Relaxed surfaces of CuGaAlPO6 (Cc)

Miller indices refer to the conventional cell with roughly a = 8.0 Å, b = 17.2 Å, c = 5.8 Å, beta = 115.0°. A slab's termination, or an adsorbate's site, needn't be the most stable one. Unless it was free, the lattice is the bulk crystal's, which may come from another functional.

A (010) slab (4 Al, 4 Cu, 4 Ga, 24 O and 4 P atoms), relaxed in r2SCAN:
40
Lattice="5.8286 0 0 -2.3305 7.3239 0 0 0 31.3165" pbc="T T F"
O -1.231 6.87 9.219
O 4.096 0.418 9.265
Cu 3.083 5.657 9.355
O 0.409 2.66 9.511
O 1.168 5.078 9.69
Ga -0.097 0.872 9.837
Al 0.435 6.799 9.819
P 0.699 3.799 10.485
O -0.579 4.19 11.257
O 1.843 3.435 11.436
O 0.241 7.146 11.539
O 0.194 0.727 11.686
P 1.419 0.22 12.47
Ga -0.879 4.548 13.066
Al 1.981 3.08 13.161
O -1.281 6.318 13.323
O 1.878 1.348 13.403
O 3.507 3.67 13.753
O 0.631 3.931 13.9
Cu 3.511 3.81 15.591
Cu 0.596 3.81 15.726
O 3.545 3.931 17.417
O 0.593 3.67 17.563
O 4.792 1.348 17.914
O 1.633 6.318 17.993
Al -0.934 3.08 18.156
Ga 2.036 4.548 18.251
P 4.333 0.22 18.847
O 3.109 0.727 19.63
O 3.155 7.146 19.777
O -1.071 3.435 19.881
O 2.336 4.19 20.059
P 3.613 3.799 20.831
Ga 2.817 0.872 21.48
Al 3.349 6.799 21.497
O 4.083 5.078 21.626
O 3.324 2.66 21.805
Cu 0.169 5.657 21.962
O 1.181 0.418 22.052
O 1.683 6.87 22.098

A (021) slab (6 Al, 6 Cu, 6 Ga, 36 O and 6 P atoms), relaxed in r2SCAN with the first 22 atoms held:
60
Lattice="8.1164 0 0 1.5461 10.007 0 0 0 27.3479" pbc="T T F"
O 6.815 9.191 11.329
O 3.513 9.233 11.544
O 4.979 1.941 11.665
Al 5.015 0.426 12.544
Cu 5.007 3.518 12.586
Al 3.759 6.194 13.016
P 3.796 9.269 13.063
O 3.494 0.099 13.341
O 5.027 5.109 13.514
O 8.827 7.625 13.642
O 4.013 7.837 13.584
O 6.283 0.466 13.738
O 2.238 5.628 13.666
O 2.626 9.932 13.787
O 7.94 5.307 14.02
P 0.994 6.251 14.29
Ga 9.1 9.316 14.317
Cu 6.263 2.009 14.745
Ga 6.298 5.109 14.809
O 6.235 3.538 15.743
O 1.211 6.426 15.803
O 6.025 6.469 16.019
O 1.952 4.824 7.434
O 7.803 0.6 7.845
Cu 2.236 6.346 8.289
Al 2.192 3.586 8.512
P 7.832 1.61 9.025
O 0.972 2.473 8.979
Al 9.327 9.219 9.009
O 6.607 2.531 9.118
O 2.457 8.031 9.065
O 7.768 8.468 9.132
O 4.551 0.359 9.224
O 3.707 3.231 9.284
O 5.414 7.986 9.588
Ga 4.971 2.044 9.831
P 6.517 9.01 9.829
O 7.859 0.592 10.2
Cu 3.74 4.797 10.271
Ga 3.751 7.872 10.33
O 3.697 6.313 11.277
O 9.009 9.176 16.134
O 3.519 4.945 16.948
Al 9.06 7.668 17.011
Cu 7.411 0.73 17.069
Al 6.233 3.435 17.496
P 6.339 6.491 17.532
O 7.55 7.367 17.823
O 2.126 3.041 17.896
O 7.425 2.292 18.049
O 6.606 5.064 18.036
O 4.632 2.979 18.095
P 3.391 3.881 18.079
Ga 3.503 6.35 18.247
O 2.248 7.624 18.171
O 5.153 7.113 18.287
Ga 0.968 1.908 18.715
Cu 2.557 9.26 19.009
O 3.295 4.807 19.33
O 1.346 0.738 19.932

A (041) slab (8 Al, 8 Cu, 8 Ga, 48 O and 8 P atoms), relaxed in r2SCAN with the first 31 atoms held:
80
Lattice="8.1164 0 0 -0.966 13.5324 0 0 0 27.1578" pbc="T T F"
O 6.296 1.434 11.189
O 3.882 1.014 11.417
O 2.467 8.06 11.391
Al 2.503 6.34 11.719
O 4.769 3.327 11.827
O -0.045 3.546 11.842
P -0.262 5.07 11.823
P 5.052 1.816 11.984
Ga 2.24 0.566 12.096
O 0.982 5.767 12.363
O 1.211 12.307 12.458
O 6.684 5.457 12.726
Cu 2.495 9.244 12.781
O 3.771 5.983 12.859
Ga 5.042 4.699 13.023
O 5.269 1.481 13.47
O 1.967 1.45 13.688
Al 1.247 11.628 14.072
O 2.515 10.438 14.183
Cu 3.751 7.106 14.319
O -0.274 10.878 14.498
O 4.979 3.972 14.699
O 5.428 10.458 14.726
Al 5.015 2.252 15.027
P 2.25 0.981 15.132
O 6.315 12.771 15.136
O 1.501 12.99 15.15
P 6.598 11.26 15.293
Ga 3.786 10.01 15.405
O 3.494 1.679 15.672
O 3.723 8.219 15.767
O 5.161 8.093 7.306
O 6.447 5.273 7.72
O 3.618 5.727 7.873
Al 5.231 6.393 8.03
Cu 7.841 0.939 8.204
O 1.317 4.885 8.155
O -0.738 12.382 8.271
O 1.787 7.305 8.632
Ga 7.699 4.528 8.709
P 2.347 5.856 8.708
P 5.114 8.721 8.716
O 6.271 9.722 8.905
Al -0.521 10.793 8.893
O 7.703 2.682 9.045
O 3.819 9.488 9.053
O 0.949 10.079 9.53
O 5.252 7.44 9.571
Ga 2.242 8.737 9.675
Cu -0.243 13.174 9.812
O 2.694 5.536 10.177
O 7.588 5.456 10.363
Al 7.794 2.216 10.742
O 0.922 1.016 10.993
Cu 1.091 11.199 11.009
O 1.09 1.373 16.041
O 6.354 1.883 16.031
Cu 5.071 5.154 16.088
Ga 7.584 0.569 16.353
O 6.793 11.021 16.795
O 3.567 10.935 16.973
Cu 6.538 3.17 17.308
Al 3.954 7.588 17.413
O 1.027 8.928 17.436
O 5.187 6.306 17.537
O -0.013 6.63 17.95
O 2.443 6.904 18.012
O 7.574 0.065 18.123
Ga 6.725 5.514 18.154
P 1.111 7.633 18.281
O 4.39 8.997 18.353
P 3.929 10.474 18.408
Al 6.644 11.821 18.4
Cu 7.424 1.809 18.931
O 6.95 3.889 18.909
O 5.046 11.341 18.968
Ga 0.996 10.014 19.063
O 2.711 10.63 19.315
O -0.217 11.22 19.377
O 0.981 8.188 19.717

A (11-1) slab (4 Al, 4 Cu, 4 Ga, 24 O and 4 P atoms), relaxed in r2SCAN with the first 16 atoms held:
40
Lattice="7.6857 0 0 -2.9592 8.9549 0 0 0 23.2489" pbc="T T F"
Al 0.265 3.375 9.589
O -2.548 7.71 9.794
O 0.71 5.019 10.016
O 4.553 4.987 10.006
Cu 0.463 0.495 10.346
O 2.417 6.831 10.275
Al 4.108 6.567 10.631
O 0.509 2.251 10.899
O 4.352 6.702 12.35
Ga 0.682 2.379 12.7
Cu 4.306 8.446 12.94
O 2.41 1.973 13.154
O 4.111 3.819 13.214
O 0.268 4.071 13.296
O 7.213 1.223 13.52
Ga 4.525 5.536 13.73
O -1.558 8.555 6.982
Cu 1.362 1.234 7.635
O 4.283 3.817 7.779
Ga 2.559 4.172 7.888
O -1.678 5.618 8.009
O 1.985 5.861 8.019
O 1.29 2.995 8.202
Ga -1.419 7.469 8.341
P 5.312 4.497 8.748
O 6.269 3.383 9.141
O 0.29 7.366 9.137
P 1.312 6.296 9.378
P 3.496 2.624 13.992
O -1.443 5.584 14.337
O 4.524 1.599 14.367
P -0.48 4.439 14.611
Al 6.209 1.495 14.951
O 3.388 5.944 15.125
O 2.816 3.199 15.284
O 6.538 3.244 15.252
Al 2.231 4.782 15.486
O 0.565 5.018 15.615
Cu 3.446 7.73 15.636
O 6.441 0.426 16.223
